Relaxed structures from a DFT study of these cases:
- HfCl4 adsorbed on a full inhibitor layer of butyl(dimethylamino)dimethylsilane (bound by SiMe2(nBu)(NMe2) + H* → SiC6H15* + C2H7N; 2.1 per nm²) on amorphous SiO2 with 4.1 OH per nm²
- the reaction O-H* + HfCl4 → O-HfCl3* + HCl at a full inhibitor layer of butyl(dimethylamino)dimethylsilane (bound by SiMe2(nBu)(NMe2) + H* → SiC6H15* + C2H7N; 2.1 per nm²) on amorphous SiO2 with 4.1 OH per nm²
- the reaction O-[C6H15Si]* + HfCl4 → O-HfCl3* + [C6H15Si]Cl at a full inhibitor layer of butyl(dimethylamino)dimethylsilane (bound by SiMe2(nBu)(NMe2) + H* → SiC6H15* + C2H7N; 2.1 per nm²) on amorphous SiO2 with 4.1 OH per nm²
- HfCl4 adsorbed on a full inhibitor layer of butyl(dimethylamino)dimethylsilane (bound by SiMe2(nBu)(NMe2) + H* → SiC6H15* + C2H7N; 2.1 per nm²), less one molecule per cell, on amorphous SiO2 with 4.1 OH per nm²
- the reaction O-H* + HfCl4 → O-HfCl3* + HCl at a full inhibitor layer of butyl(dimethylamino)dimethylsilane (bound by SiMe2(nBu)(NMe2) + H* → SiC6H15* + C2H7N; 2.1 per nm²), less one molecule per cell, on amorphous SiO2 with 4.1 OH per nm²
- the reaction O-[C6H15Si]* + HfCl4 → O-HfCl3* + [C6H15Si]Cl at a full inhibitor layer of butyl(dimethylamino)dimethylsilane (bound by SiMe2(nBu)(NMe2) + H* → SiC6H15* + C2H7N; 2.1 per nm²), less one molecule per cell, on amorphous SiO2 with 4.1 OH per nm²

They can include metastable forms and reference structures, such as a clean host or a free molecule. Learned potentials proposed many of the starting structures, and made any amorphous part.

A slab (C18Cl4H54HfO60Si32), relaxed in r2SCAN+rVV10 with the first 34 atoms held:
169
Lattice="12.0481 0 0 -0.1842 12.0409 0 0 0 30" pbc="T T F"
H 6.495 8.504 6
H 1.397 2.37 6.221
H 5.891 4.253 6.189
H 11.44 11.547 6.235
O 0.269 11.591 6.618
O 0.771 2.226 6.933
O 8.161 3.645 7.092
H 10.633 4.226 7.212
Si 6.606 3.958 7.436
Si 6.571 8.685 7.449
Si 0.771 0.764 7.654
O 7.192 10.182 7.744
H 2.94 4.14 7.884
Si 9.444 3.98 8.027
O 5.941 2.668 8.148
O 7.549 7.546 8.092
O 5.076 8.57 8.086
O 2.237 0.405 8.21
O 6.488 5.182 8.481
O 9.145 0.083 8.704
O 11.695 0.874 8.784
O 9.067 5.368 8.81
O 3.884 10.753 8.875
O 9.703 2.679 8.951
Si 7.654 6.183 8.968
Si 7.948 10.878 9.001
Si 3.326 0.06 9.346
Si 10.2 1.178 9.301
Si 4.285 9.267 9.312
O 8.806 9.659 9.647
O 2.968 8.441 9.835
O 6.863 11.426 10.101
O 5.329 9.28 10.562
O 2.308 11.819 10.685
Si 3.017 4.311 9.329
O 3.004 5.901 9.497
O 4.475 1.165 9.664
Si 5.365 2.518 9.669
O 4.383 3.749 9.99
O 1.793 3.611 10.126
O 7.329 6.447 10.53
Si 2.825 7.037 10.603
O 6.549 2.637 10.797
O 10.334 1.07 10.901
Si 9.18 9.48 11.221
O 1.377 6.818 11.31
O 11.73 3.255 11.517
O 10.652 10.047 11.473
Si 1.295 3.332 11.642
O 4.104 7.054 11.616
Si 7.09 11.498 11.704
O 9.083 3.165 11.823
O 9.004 7.971 11.752
Si 10.492 2.314 11.923
Si 4.96 8.415 11.926
O 7.969 0.863 12.035
Si 7.624 2.433 11.994
Si 7.66 7.08 11.978
Si 2 0.32 12.12
O 8.143 10.353 12.111
O 1.977 1.95 12.17
O 0.294 11.892 12.301
O 6.403 7.976 12.504
O 1.652 4.597 12.617
Si 11.438 10.644 12.75
O 5.839 11.377 12.716
Si 1.126 6.137 12.776
O 3.993 9.307 12.86
O 7.937 5.963 13.096
O 0.357 9.425 13.179
O 2.723 11.654 13.261
O 10.781 1.816 13.418
H 3.872 4.007 13.371
O 11.685 6.111 13.43
H 4.533 2.371 13.492
O 7.158 2.787 13.507
H 9.423 3.9 13.719
O 1.904 7.198 13.752
O 10.402 11.238 13.868
Si 3.361 10.324 13.954
C 4.213 3.24 14.07
Si 1.135 8.545 14.296
H 7.918 10.277 14.29
Si 5.944 11.327 14.373
Si 10.365 0.7 14.524
H 2.265 2.453 14.6
H 5.091 3.645 14.579
O 9.256 4.244 14.604
Si 8.534 5.702 14.588
O 8.803 1.025 14.815
Si 7.43 1.869 14.834
O 7.128 10.338 14.838
O 6.249 0.788 14.937
O 9.656 6.833 14.921
H 5.704 8.176 14.87
O 2.276 9.531 14.865
O 4.542 10.784 14.937
Si 11.257 6.597 14.964
C 3.145 2.885 15.087
H 2.356 4.859 15.162
H 4.63 6.792 15.167
O -0.036 8.021 15.276
C 5.255 7.554 15.643
O 7.392 5.656 15.726
O 11.238 0.842 15.84
H 3.531 2.117 15.763
H 1.669 11.988 15.848
C 2.716 4.108 15.879
H 7.453 3.749 16.099
O 11.696 5.572 16.101
O 7.271 2.79 16.195
H 3.598 4.56 16.348
H 4.609 8.194 16.25
H 2.419 7.013 16.428
H 8.316 8.541 16.44
H 0.902 3.143 16.561
H 11.235 9.825 16.554
Si 6.578 6.791 16.695
C 1.702 0.085 16.926
C 1.651 3.847 16.948
H 2.113 1.076 17.147
Si 11.902 0.139 17.21
C 7.821 8.044 17.274
Si 0.737 5.414 17.363
C 1.902 6.872 17.379
C 11.009 10.472 17.403
H 3.352 11.077 17.356
H 1.931 10.066 17.457
H 9.924 10.507 17.52
H 1.38 7.799 17.628
C 2.311 11.066 17.698
Cl 7.808 0.021 17.766
H 2.094 3.376 17.831
H 4.912 5.378 17.827
H 8.587 7.58 17.901
H 7.324 8.819 17.864
C 5.828 5.885 18.143
H 2.67 6.709 18.139
Cl 4.841 2.4 18.193
H 11.418 9.99 18.297
Hf 7.147 2.141 18.444
H 11.479 2.279 18.356
Cl 8.784 3.836 18.524
H 6.523 5.1 18.454
C 11.446 1.228 18.647
H 10.441 1.016 19.016
C 11.889 5.366 18.985
H 11.308 4.457 19.132
H 11.211 6.217 19.092
H 4.834 7.56 19.114
C 2.3 11.248 19.211
C 5.561 6.777 19.365
H 2.813 0.224 19.456
H 0.093 1.091 19.477
H 3.566 4.792 19.581
H 6.485 7.298 19.634
H 4.231 10.337 19.575
H 1.277 11.156 19.594
H 2.875 9.213 19.683
H 0.576 5.425 19.792
C 3.195 10.234 19.91
H 2.935 6.253 20.357
C 3.662 5.442 20.454
C 5.073 6 20.589
Cl 7.133 1.771 20.739
H 5.775 5.183 20.787
H 3.182 10.356 20.994
H 3.386 4.853 21.329
H 5.113 6.658 21.463

A slab (C18Cl4H54HfO60Si32), relaxed in r2SCAN+rVV10 with the first 34 atoms held:
169
Lattice="12.0481 0 0 -0.1842 12.0409 0 0 0 30" pbc="T T F"
H 6.495 8.504 6
H 1.397 2.37 6.221
H 5.891 4.253 6.189
H 11.44 11.547 6.236
O 0.269 11.591 6.618
O 0.771 2.226 6.933
O 8.161 3.645 7.092
H 10.633 4.226 7.212
Si 6.606 3.958 7.436
Si 6.571 8.685 7.449
Si 0.771 0.764 7.654
O 7.192 10.182 7.744
H 2.94 4.14 7.884
Si 9.444 3.98 8.027
O 5.941 2.668 8.148
O 7.549 7.546 8.092
O 5.076 8.57 8.086
O 2.237 0.405 8.21
O 6.488 5.182 8.481
O 9.145 0.083 8.704
O 11.695 0.874 8.784
O 9.067 5.368 8.81
O 3.884 10.753 8.875
O 9.703 2.679 8.951
Si 7.654 6.183 8.968
Si 7.948 10.878 9.001
Si 3.326 0.06 9.346
Si 10.2 1.178 9.301
Si 4.285 9.267 9.312
O 8.806 9.659 9.647
O 2.968 8.441 9.835
O 6.863 11.426 10.101
O 5.329 9.28 10.562
O 2.308 11.819 10.685
Si 2.999 4.299 9.327
O 2.965 5.89 9.492
O 4.47 1.168 9.663
Si 5.355 2.524 9.664
O 4.371 3.754 9.985
O 1.784 3.569 10.115
O 7.348 6.443 10.534
Si 2.819 7.034 10.593
O 6.529 2.653 10.792
O 10.343 1.094 10.906
Si 9.18 9.491 11.224
O 1.37 6.828 11.306
O 10.646 10.079 11.474
Si 1.305 3.321 11.643
O 11.736 3.264 11.553
O 4.111 7.041 11.589
Si 7.087 11.509 11.703
O 9.051 3.185 11.793
O 9.014 7.984 11.761
Si 10.459 2.353 11.924
Si 4.977 8.39 11.918
O 7.961 0.879 12.005
Si 7.607 2.449 11.985
Si 7.69 7.061 11.986
Si 2.022 0.326 12.123
O 8.142 10.363 12.116
O 2.01 1.959 12.209
O 0.309 11.92 12.316
O 6.411 7.934 12.514
O 1.696 4.601 12.582
Si 11.448 10.67 12.743
O 5.84 11.384 12.723
Si 1.155 6.128 12.768
O 4.018 9.267 12.875
O 8.023 5.941 13.091
H 4.113 3.976 13.202
O 0.361 9.442 13.164
O 2.76 11.625 13.226
O 10.731 1.866 13.437
O 7.085 2.762 13.492
O 11.732 6.052 13.465
O 1.914 7.223 13.723
H 4.22 5.62 13.82
H 5.611 4.551 13.921
Si 3.377 10.302 13.946
O 10.433 11.26 13.883
C 4.528 4.587 14.005
Si 1.142 8.561 14.272
H 7.895 10.271 14.263
Si 5.93 11.319 14.379
Si 10.302 0.713 14.505
H 9.958 3.936 14.474
Si 8.532 5.729 14.623
O 8.718 0.954 14.706
Si 7.374 1.836 14.803
O 9.11 4.209 14.836
O 7.125 10.34 14.838
O 9.725 6.786 14.937
O 2.277 9.536 14.863
O 4.54 10.755 14.947
O 6.178 0.782 14.958
H 1.931 3.997 15.02
Si 11.323 6.585 14.985
H 5.535 8.155 15.082
H 1.49 12.032 15.22
O -0.019 8.031 15.26
C 4.058 4.119 15.378
H 2.538 5.592 15.381
H 4.169 3.034 15.476
C 2.621 4.539 15.674
O 7.347 5.859 15.678
H 4.426 6.967 15.783
O 11.042 0.938 15.889
C 5.212 7.689 16.014
H 2.06 1.49 16.054
H 4.706 4.553 16.146
O 11.802 5.572 16.129
C 1.741 0.455 16.204
O 7.34 2.696 16.214
H 7.967 3.444 16.191
H 4.784 8.474 16.642
H 8.244 8.783 16.57
H 11.466 9.993 16.624
Si 6.669 6.874 16.829
H 2.345 11.979 16.756
H 2.271 7.557 16.917
Si 0.075 0.367 17.025
C 2.153 4.386 17.128
H 1.895 3.349 17.354
C 7.951 8.105 17.372
Si 0.773 5.603 17.471
C 11.474 10.669 17.482
C 1.537 7.292 17.682
H 8.845 7.593 17.741
H 0.779 8.076 17.706
H 2.972 4.642 17.812
Cl 7.838 11.911 17.757
H 5.825 4.837 17.913
H 10.484 10.64 17.941
Cl 4.874 2.056 18.088
H 0.055 2.52 18.125
H 7.557 8.716 18.189
H 0.143 10.276 18.208
C 6.141 5.822 18.281
Hf 7.184 1.923 18.425
C 0.03 1.492 18.504
H 4.164 6.662 18.453
Cl 8.831 3.611 18.561
H 2.054 7.303 18.646
H 2.145 1.147 18.873
H 7.017 5.645 18.91
H 11.131 1.399 19.046
C 11.81 5.302 18.996
H 11.372 4.308 19.061
H 10.996 6.03 19.052
C 5.005 6.428 19.112
C 1.219 1.257 19.449
H 5.327 7.386 19.54
H 4.169 4.571 19.809
H 1.618 3.306 19.923
H 0.392 5.446 19.878
H 1.082 0.306 19.979
C 4.515 5.518 20.24
C 1.43 2.373 20.466
Cl 7.088 1.568 20.721
H 3.641 5.979 20.713
H 3.522 1.956 20.857
H 6.431 4.704 20.884
H 0.505 2.531 21.033
C 5.57 5.231 21.3
C 2.59 2.095 21.412
H 5.933 6.159 21.751
H 2.414 1.189 21.996
H 2.741 2.918 22.114
H 5.167 4.605 22.097

A slab (C18Cl4H54HfO60Si32), relaxed in r2SCAN+rVV10 with the first 34 atoms held:
169
Lattice="12.0481 0 0 -0.1842 12.0409 0 0 0 30" pbc="T T F"
H 6.495 8.504 6
H 1.397 2.37 6.221
H 5.891 4.253 6.189
H 11.44 11.547 6.236
O 0.269 11.591 6.618
O 0.771 2.226 6.933
O 8.161 3.645 7.092
H 10.633 4.226 7.212
Si 6.606 3.958 7.436
Si 6.571 8.685 7.449
Si 0.771 0.764 7.654
O 7.192 10.182 7.744
H 2.94 4.14 7.884
Si 9.444 3.98 8.027
O 5.941 2.668 8.148
O 7.549 7.546 8.092
O 5.076 8.57 8.086
O 2.237 0.405 8.21
O 6.488 5.182 8.481
O 9.145 0.083 8.704
O 11.695 0.874 8.784
O 9.067 5.368 8.81
O 3.884 10.753 8.875
O 9.703 2.679 8.951
Si 7.654 6.183 8.968
Si 7.948 10.878 9.001
Si 3.326 0.06 9.346
Si 10.2 1.178 9.301
Si 4.285 9.267 9.312
O 8.806 9.659 9.647
O 2.968 8.441 9.835
O 6.863 11.426 10.101
O 5.329 9.28 10.562
O 2.308 11.819 10.685
Si 3.008 4.31 9.327
O 2.997 5.902 9.491
O 4.472 1.165 9.661
Si 5.359 2.52 9.668
O 4.373 3.749 9.988
O 1.78 3.616 10.123
O 7.325 6.44 10.531
Si 2.825 7.037 10.597
O 6.524 2.634 10.808
O 10.335 1.087 10.903
Si 9.168 9.473 11.224
O 1.373 6.829 11.301
O 11.711 3.278 11.517
O 10.643 10.03 11.479
Si 1.273 3.337 11.635
O 4.101 7.051 11.614
O 9.054 3.184 11.749
Si 7.087 11.51 11.701
O 8.99 7.965 11.762
Si 10.455 2.355 11.917
Si 4.961 8.409 11.924
O 7.957 0.874 12.046
Si 7.623 2.453 11.988
Si 7.659 7.052 11.985
Si 1.986 0.323 12.113
O 8.134 10.355 12.113
O 1.956 1.954 12.164
O 0.284 11.884 12.288
O 6.397 7.949 12.515
O 1.634 4.602 12.615
Si 11.433 10.639 12.746
O 5.824 11.38 12.7
Si 1.118 6.143 12.76
O 3.99 9.309 12.849
O 7.959 5.919 13.089
O 0.35 9.418 13.188
O 2.703 11.655 13.259
O 10.751 1.832 13.407
H 3.891 4.081 13.419
O 11.667 6.147 13.4
H 4.534 2.436 13.504
O 7.178 2.806 13.51
O 1.9 7.19 13.748
Si 3.356 10.329 13.94
O 10.404 11.236 13.868
C 4.208 3.289 14.102
H 7.86 10.238 14.204
Si 1.142 8.54 14.292
Si 5.928 11.341 14.355
Si 10.355 0.704 14.5
H 2.252 2.471 14.544
H 5.075 3.667 14.649
Si 8.46 5.801 14.633
O 8.792 0.998 14.819
Si 7.428 1.854 14.811
O 7.125 10.366 14.816
O 6.223 0.803 14.919
O 9.13 4.317 14.889
Si 11.224 6.644 14.915
O 9.632 6.912 14.874
H 5.507 8.304 14.865
O 2.285 9.519 14.861
O 4.527 10.804 14.925
C 3.104 2.909 15.072
H 2.267 4.864 15.142
H 4.456 6.937 15.27
O -0.019 8.013 15.291
H 9.952 4.333 15.405
O 7.253 5.956 15.665
C 5.082 7.732 15.688
O 11.243 0.88 15.811
H 3.474 2.139 15.756
C 2.62 4.113 15.861
O 11.552 5.53 16.032
H 7.842 3.58 16.101
O 7.299 2.768 16.186
H 4.448 8.403 16.27
H 1.57 11.185 16.315
H 3.471 4.582 16.369
H 0.805 3.094 16.461
H 2.343 6.97 16.539
H 8.163 8.795 16.504
H 11.016 9.853 16.522
H 2.029 0.83 16.689
Si 6.454 7.007 16.698
C 1.525 3.806 16.887
C 1.387 11.954 17.073
Si 11.776 0.129 17.212
Si 0.585 5.351 17.325
C 7.685 8.252 17.319
C 1.73 6.817 17.429
C 10.755 10.513 17.351
H 9.668 10.614 17.376
H 1.194 7.743 17.647
H 3.416 10.071 17.584
H 4.051 11.7 17.554
H 5.016 5.32 17.723
Cl 7.615 0.051 17.824
H 1.952 3.319 17.77
H 8.463 7.759 17.91
H 7.196 8.991 17.959
C 5.731 6.05 18.121
Cl 4.736 2.545 18.159
C 3.484 10.996 18.171
H 2.413 6.628 18.262
H 11.053 10.012 18.277
Hf 7.023 2.216 18.42
C 2.074 11.543 18.383
Cl 8.659 3.93 18.482
H 11.796 2.201 18.567
H 6.512 5.473 18.623
C 11.343 1.213 18.657
H 4.315 7.611 18.663
H 10.264 1.34 18.764
C 11.713 5.264 18.932
H 1.482 10.782 18.911
H 10.984 6.073 19.025
H 2.305 0.366 19.056
H 11.191 4.324 19.091
C 5.027 6.936 19.156
H 5.213 10.319 19.305
C 4.219 10.737 19.478
H 11.712 0.762 19.582
H 5.758 7.589 19.648
H 0.392 5.383 19.742
H 3.617 5.413 19.721
H 4.345 11.664 20.045
H 3.668 10.035 20.11
C 4.292 6.123 20.218
Cl 7.021 1.915 20.727
H 2.745 7.573 20.673
H 5.019 5.506 20.758
C 3.509 6.989 21.194
H 4.167 7.696 21.706
H 3.009 6.387 21.955

A slab (C18H54O60Si32), relaxed in r2SCAN+rVV10 with the first 34 atoms held:
164
Lattice="12.0481 0 0 -0.1842 12.0409 0 0 0 30" pbc="T T F"
H 6.495 8.504 6
H 1.397 2.37 6.221
H 5.891 4.253 6.189
H 11.44 11.547 6.236
O 0.269 11.591 6.618
O 0.771 2.226 6.933
O 8.161 3.645 7.092
H 10.633 4.226 7.212
Si 6.606 3.958 7.436
Si 6.571 8.685 7.449
Si 0.771 0.764 7.654
O 7.192 10.182 7.744
H 2.94 4.14 7.884
Si 9.444 3.98 8.027
O 5.941 2.668 8.148
O 7.549 7.546 8.092
O 5.076 8.57 8.086
O 2.237 0.405 8.21
O 6.488 5.182 8.481
O 9.145 0.083 8.704
O 11.695 0.874 8.784
O 9.067 5.368 8.81
O 3.884 10.753 8.875
O 9.703 2.679 8.951
Si 7.654 6.183 8.968
Si 7.948 10.878 9.001
Si 3.326 0.06 9.346
Si 10.2 1.178 9.301
Si 4.285 9.267 9.312
O 8.806 9.659 9.647
O 2.968 8.441 9.835
O 6.863 11.426 10.101
O 5.329 9.28 10.562
O 2.308 11.819 10.685
Si 3.013 4.299 9.33
O 3.018 5.894 9.474
O 4.47 1.163 9.658
Si 5.362 2.514 9.666
O 4.378 3.743 9.99
O 1.795 3.608 10.147
O 7.303 6.463 10.516
Si 2.85 7.027 10.58
O 6.526 2.619 10.799
O 10.35 1.093 10.901
Si 9.178 9.47 11.22
O 1.402 6.811 11.28
O 11.718 3.281 11.538
O 10.662 10.007 11.482
O 4.123 7.042 11.599
O 9.04 3.172 11.747
Si 1.281 3.323 11.658
Si 7.096 11.501 11.707
O 8.995 7.96 11.75
Si 10.448 2.361 11.919
Si 4.97 8.405 11.921
O 7.972 0.864 12.032
Si 7.61 2.436 11.994
Si 7.654 7.067 11.965
Si 1.997 0.303 12.127
O 8.148 10.349 12.109
O 1.956 1.937 12.204
O 0.306 11.838 12.321
O 6.403 7.961 12.522
O 1.655 4.591 12.636
Si 1.144 6.138 12.736
O 5.853 11.366 12.733
Si 11.423 10.614 12.767
O 3.993 9.283 12.861
O 7.938 5.909 13.036
O 11.672 6.188 13.313
O 0.291 9.381 13.277
O 2.723 11.631 13.27
O 10.754 1.818 13.401
O 7.107 2.774 13.493
O 1.92 7.172 13.741
H 3.742 4.065 13.842
H 4.516 2.483 13.934
O 10.37 11.23 13.854
Si 3.369 10.303 13.955
Si 1.148 8.497 14.327
H 7.907 10.258 14.317
Si 5.95 11.331 14.391
Si 10.305 0.7 14.475
C 4.13 3.311 14.529
O 9.341 4.232 14.483
Si 8.566 5.661 14.504
O 8.752 0.982 14.795
Si 7.406 1.899 14.857
H 2.283 2.284 14.949
Si 11.238 6.577 14.852
O 9.643 6.85 14.85
O 2.288 9.497 14.876
O 7.123 10.327 14.874
O 4.546 10.759 14.944
O 6.237 0.782 14.971
H 5.426 7.985 15.03
H 4.975 3.754 15.062
H 10.12 4.163 15.05
H 4.493 6.479 15.125
O 0.033 7.892 15.35
C 3.054 2.841 15.495
H 2.031 4.708 15.462
O 7.411 5.611 15.623
C 5.037 7.225 15.71
O 11.184 0.857 15.806
O 11.567 5.339 15.824
H 7.4 3.775 16.058
H 3.484 2.139 16.22
O 7.349 2.815 16.174
C 2.381 3.999 16.223
H 1.4 11.366 16.217
H 10.619 9.744 16.276
H 4.324 7.723 16.374
H 0.652 2.763 16.615
Si 6.442 6.486 16.674
H 7.863 8.5 16.676
H 3.12 4.548 16.819
H 9.225 10.645 16.884
C 1.208 3.566 17.116
C 10.279 10.415 17.067
C 1.072 11.664 17.219
Si 11.284 11.982 17.171
H 3.385 10.126 17.297
H 1.762 0.575 17.421
H 5.338 4.429 17.422
Si 0.004 4.958 17.378
C 7.475 7.826 17.442
H 1.699 6.753 17.583
H 9.958 3.688 17.77
C 5.861 5.243 17.939
H 8.32 7.423 18.005
H 1.052 9.647 18
H 10.331 9.865 18.011
H 1.571 3.145 18.06
C 0.812 6.449 18.144
H 6.874 8.43 18.128
H 0.132 7.304 18.18
C 1.519 10.612 18.237
C 10.491 4.497 18.279
H 9.819 5.36 18.324
C 3.032 10.425 18.288
H 6.735 4.773 18.407
H 3.507 11.391 18.498
H 9.866 1.202 18.58
H 4.122 6.384 18.551
C 10.919 0.919 18.656
H 11.508 1.83 18.775
C 4.955 5.843 19.017
H 2.992 8.429 19.133
H 1.124 6.225 19.167
H 1.16 10.881 19.24
H 10.681 4.172 19.304
H 4.541 9.248 19.328
C 3.459 9.398 19.327
H 3.754 4.109 19.412
H 11.039 0.325 19.566
H 5.509 6.595 19.592
C 4.384 4.806 19.978
H 3.166 9.707 20.334
H 5.202 4.206 20.39
H 2.785 6.071 20.723
C 3.586 5.436 21.111
H 4.225 6.068 21.733
H 3.132 4.683 21.757

A slab (C18H54O60Si32), relaxed in r2SCAN+rVV10 with the first 34 atoms held:
164
Lattice="12.0481 0 0 -0.1842 12.0409 0 0 0 30" pbc="T T F"
H 6.495 8.504 6
H 1.397 2.37 6.221
H 5.891 4.253 6.189
H 11.44 11.547 6.235
O 0.269 11.591 6.618
O 0.771 2.226 6.933
O 8.161 3.645 7.092
H 10.633 4.226 7.212
Si 6.606 3.958 7.436
Si 6.571 8.685 7.449
Si 0.771 0.764 7.654
O 7.192 10.182 7.744
H 2.94 4.14 7.884
Si 9.444 3.98 8.027
O 5.941 2.668 8.148
O 7.549 7.546 8.092
O 5.076 8.57 8.086
O 2.237 0.405 8.21
O 6.488 5.182 8.481
O 9.145 0.083 8.704
O 11.695 0.874 8.784
O 9.067 5.368 8.81
O 3.884 10.753 8.875
O 9.703 2.679 8.951
Si 7.654 6.183 8.968
Si 7.948 10.878 9.001
Si 3.326 0.06 9.346
Si 10.2 1.178 9.301
Si 4.285 9.267 9.312
O 8.806 9.659 9.647
O 2.968 8.441 9.835
O 6.863 11.426 10.101
O 5.329 9.28 10.562
O 2.308 11.819 10.685
Si 3.014 4.301 9.332
O 3.01 5.894 9.487
O 4.472 1.163 9.66
Si 5.365 2.514 9.668
O 4.38 3.744 9.99
O 1.795 3.61 10.149
O 7.303 6.461 10.517
Si 2.844 7.032 10.59
O 6.53 2.616 10.806
O 10.352 1.087 10.902
Si 9.181 9.465 11.216
O 1.398 6.826 11.3
O 11.719 3.275 11.546
O 10.67 9.998 11.452
O 4.118 7.048 11.608
Si 1.282 3.329 11.661
O 8.997 7.957 11.75
Si 7.1 11.496 11.705
O 9.052 3.162 11.758
Si 10.458 2.346 11.93
Si 4.968 8.41 11.925
O 7.978 0.856 12.036
Si 7.62 2.429 11.997
Si 7.654 7.066 11.966
Si 1.998 0.312 12.123
O 8.153 10.344 12.107
O 1.961 1.945 12.204
O 0.304 11.849 12.304
O 6.404 7.963 12.52
O 1.646 4.6 12.637
Si 11.437 10.607 12.732
O 5.853 11.363 12.726
Si 1.136 6.147 12.754
O 3.991 9.29 12.865
O 7.94 5.907 13.038
O 0.331 9.384 13.214
O 11.667 6.193 13.341
O 2.724 11.646 13.266
O 10.774 1.794 13.41
O 7.138 2.763 13.505
H 3.777 4.038 13.69
O 1.911 7.178 13.766
O 10.371 11.196 13.818
H 4.568 2.47 13.853
Si 3.363 10.316 13.953
Si 1.143 8.522 14.315
H 7.893 10.214 14.302
C 4.18 3.323 14.409
Si 5.952 11.318 14.382
Si 10.336 0.656 14.47
O 9.36 4.252 14.503
Si 8.561 5.669 14.51
O 8.79 0.966 14.815
Si 7.44 1.879 14.861
H 2.362 2.28 14.916
H 5.027 3.802 14.907
Si 11.222 6.622 14.869
O 9.623 6.871 14.854
O 2.276 9.523 14.877
O 7.107 10.289 14.854
O 4.542 10.771 14.941
O 6.271 0.763 14.971
H 4.488 6.465 14.985
H 5.429 7.968 14.954
H 10.114 4.187 15.103
H 2.014 4.704 15.281
O -0.007 7.966 15.325
C 3.124 2.892 15.413
O 7.397 5.604 15.62
C 5.006 7.2 15.605
O 11.241 0.731 15.796
O 11.565 5.431 15.895
H 7.407 3.758 16.049
C 2.434 4.075 16.076
H 3.577 2.253 16.179
O 7.375 2.797 16.178
H 4.264 7.69 16.242
H 9.901 9.871 16.375
H 2.203 0.298 16.577
H 0.726 2.867 16.637
H 3.177 4.699 16.584
Si 6.361 6.456 16.63
H 7.673 8.539 16.751
H 0.692 10.251 16.849
H 8.682 11.036 16.902
H 4.741 0.428 17.139
C 1.329 3.68 17.065
C 9.666 10.622 17.134
Si 10.994 11.923 17.237
H 5.354 4.324 17.265
H 1.974 6.859 17.264
Si 0.204 5.123 17.39
H 3.248 10.323 17.351
C 7.348 7.785 17.47
C 0.574 11.073 17.564
C 1.84 11.929 17.578
C 5.743 5.175 17.838
H 1.765 3.283 17.989
C 1.168 6.611 17.96
H 8.233 7.38 17.966
C 3.076 11.16 18.036
H 10.177 3.997 18.118
H 0.536 7.495 18.064
H 9.584 10.099 18.091
C 4.322 12.032 18.111
H 1.885 0.757 18.233
H 6.744 8.295 18.227
H 9.818 1.606 18.339
H 7.744 4.458 18.279
H 4.886 5.577 18.392
H 5.196 11.46 18.433
C 10.825 4.773 18.531
H 0.455 10.583 18.542
C 10.769 1.117 18.567
H 11.534 1.891 18.657
H 10.219 5.672 18.672
H 4.367 0.812 18.821
H 6.195 2.63 18.834
C 6.813 4.675 18.816
H 1.623 6.406 18.933
H 2.871 10.719 19.019
H 10.668 0.628 19.539
H 11.153 4.436 19.517
H 7.059 5.469 19.532
C 6.398 3.416 19.568
H 8.404 2.748 20.037
H 5.455 3.604 20.094
C 7.46 2.945 20.551
H 7.161 2.027 21.06
H 7.655 3.703 21.315
